Relaxed structures from a DFT study of a free-standing 0.62 nm thick (111) film of NiSi2 (Fm-3m); 6 atomic layers, both faces Si-terminated and cut 0.78 Å above the next Ni layer, with 8 N atoms/nm² adsorbed in an ordered layer on the top face

They can include metastable forms, forms that only their symmetry keeps from distorting, and reference structures, such as a clean host or a free molecule. Many lattices were held, and may come from another functional.

A film (1 N, 2 Ni and 4 Si atoms), relaxed in PBEsol:
7
Lattice="3.8064 0 0 1.9032 3.2965 0 0 0 19.7" pbc="T T F"
Si 1.904 3.209 7.537
Ni 3.807 2.121 8.192
Si 1.905 1.025 9.013
Si 3.81 2.072 10.523
Ni 1.907 0.892 11.326
Si 3.81 0.01 12.456
N 1.923 1.708 13.094

A film (1 N, 2 Ni and 4 Si atoms), relaxed in PBEsol:
7
Lattice="3.8064 0 0 1.9032 3.2965 0 0 0 19.7" pbc="T T F"
Si 0.02 0.023 7.581
Ni 3.831 2.22 8.271
Si 1.927 1.129 9.019
Si 3.812 2.186 10.636
Ni 1.883 1.037 11.307
Si 3.831 0.247 12.412
N 2.811 1.997 12.754

A film (1 N, 2 Ni and 4 Si atoms), relaxed in PBEsol:
7
Lattice="3.8064 0 0 1.9032 3.2965 0 0 0 19.7" pbc="T T F"
Si 5.523 3.192 7.618
Ni 3.611 2.088 8.273
Si 1.705 0.988 9.094
Si 3.654 2.113 10.603
Ni 1.822 1.056 11.406
Si 5.441 3.145 12.536
N 1.117 0.648 13.175

A film (1 N, 2 Ni and 4 Si atoms), relaxed in r2SCAN:
7
Lattice="3.8064 0 0 1.9032 3.2965 0 0 0 19.7" pbc="T T F"
Si 5.524 3.193 7.621
Ni 3.611 2.088 8.279
Si 1.704 0.987 9.096
Si 3.654 2.113 10.6
Ni 1.823 1.056 11.41
Si 5.458 3.155 12.51
N 1.1 0.638 13.188

A film (1 N, 2 Ni and 4 Si atoms), relaxed in PBEsol:
7
Lattice="3.8064 0 0 1.9032 3.2965 0 0 0 19.7" pbc="T T F"
Si 3.808 0.025 7.53
Ni 3.808 2.223 8.221
Si 1.909 1.127 8.953
Si 3.779 2.206 10.678
Ni 1.836 1.084 11.208
Si 0.12 0.093 12.336
N 3.03 1.774 12.641

A film (1 N, 2 Ni and 4 Si atoms), relaxed in r2SCAN:
7
Lattice="3.8064 0 0 1.9032 3.2965 0 0 0 19.7" pbc="T T F"
Si 0.026 0.039 7.541
Ni 3.836 2.239 8.226
Si 1.94 1.144 8.948
Si 3.759 2.194 10.692
Ni 1.808 1.068 11.199
Si 0.103 0.084 12.322
N 3.013 1.764 12.638
